Relaxed point defects in HfZr5C4 (C2/m)

Each is one defect in a periodic cell, named by the atoms that it adds and removes. Nearby atoms may have rearranged, and its site needn't be the most stable one. Unless it was free, the lattice is the bulk crystal's, which may come from another functional.

One interstitial C atom (C33Hf8Zr40), relaxed in r2SCAN with the lattice free:
81
Lattice="1.5972 -6.6587 -6.4762 0 -13.3173 0 -14.4175 -26.6346 -0.0173" pbc="T T T"
C -10.553 -33.297 -5.956
C -10.545 -39.955 -5.932
C -10.544 -36.62 -5.932
C -10.544 -29.973 -5.932
C -3.343 -24.974 -5.921
C -3.347 -21.645 -5.921
C -3.347 -18.314 -5.921
C -3.343 -14.985 -5.921
Zr -8.249 -36.635 -5.533
Zr -8.229 -33.297 -5.539
Zr -8.249 -29.959 -5.533
Zr -8.222 -26.638 -5.517
Zr -1.028 -21.642 -5.527
Zr -1.028 -18.316 -5.527
Zr -1.025 -14.987 -5.518
Zr -1.025 -11.654 -5.518
C -13.192 -41.621 -4.892
C -13.192 -38.29 -4.892
C -5.999 -29.966 -4.87
C -5.993 -26.638 -4.88
C -5.999 -23.309 -4.87
C -5.999 -19.979 -4.883
C 1.203 -18.313 -4.876
C 1.203 -8.328 -4.876
Zr -10.986 -38.274 -4.462
Zr -10.986 -28.319 -4.462
Zr -11.01 -34.903 -4.413
Zr -11.01 -31.691 -4.413
Zr -3.781 -26.638 -4.431
Zr -3.787 -23.308 -4.435
Zr -3.79 -19.979 -4.436
Zr -3.787 -16.651 -4.435
Zr -13.553 -33.297 -3.259
Zr -6.411 -28.306 -3.258
Zr -6.411 -24.97 -3.258
Zr -6.424 -21.634 -3.256
Zr -6.424 -18.324 -3.256
Zr 0.788 -16.647 -3.263
Zr 0.793 -13.321 -3.262
Zr 0.788 -9.995 -3.263
C -11.345 -33.297 -2.74
Zr -9.033 -29.967 -2.078
Zr -9.032 -26.638 -2.097
Zr -9.033 -23.309 -2.078
Zr -9.125 -19.979 -2.076
Zr -1.833 -18.316 -2.073
Zr -1.834 -14.988 -2.087
Zr -1.834 -11.653 -2.087
Zr -1.833 -8.325 -2.073
C -6.818 -19.979 -1.659
C -6.832 -26.638 -1.643
C -6.837 -23.304 -1.642
C -6.837 -16.655 -1.642
C 0.379 -14.987 -1.642
C 0.379 -11.655 -1.642
C 0.362 -8.33 -1.644
C 0.362 -4.994 -1.644
Zr -11.787 -34.906 -1.056
Zr -11.787 -31.687 -1.056
Zr -11.8 -28.31 -1.003
Zr -11.8 -24.965 -1.003
Zr -4.583 -19.979 -0.99
Zr -4.591 -16.652 -0.993
Zr -4.597 -13.321 -0.993
Zr -4.591 -9.99 -0.993
C -9.474 -31.625 -0.582
C -9.488 -28.306 -0.604
C -9.488 -24.97 -0.604
C -9.474 -21.651 -0.582
C -2.274 -16.65 -0.595
C -2.279 -13.321 -0.603
C -2.274 -9.991 -0.595
C -2.276 -6.662 -0.589
Hf -7.212 -24.972 -0.019
Hf -7.206 -21.638 -0.023
Hf -7.206 -18.32 -0.023
Hf -7.212 -14.987 -0.019
Hf -0.01 -13.321 -0.03
Hf 0.006 -9.994 -0.019
Hf -0.006 -6.662 -0.016
Hf 0.006 -3.33 -0.019
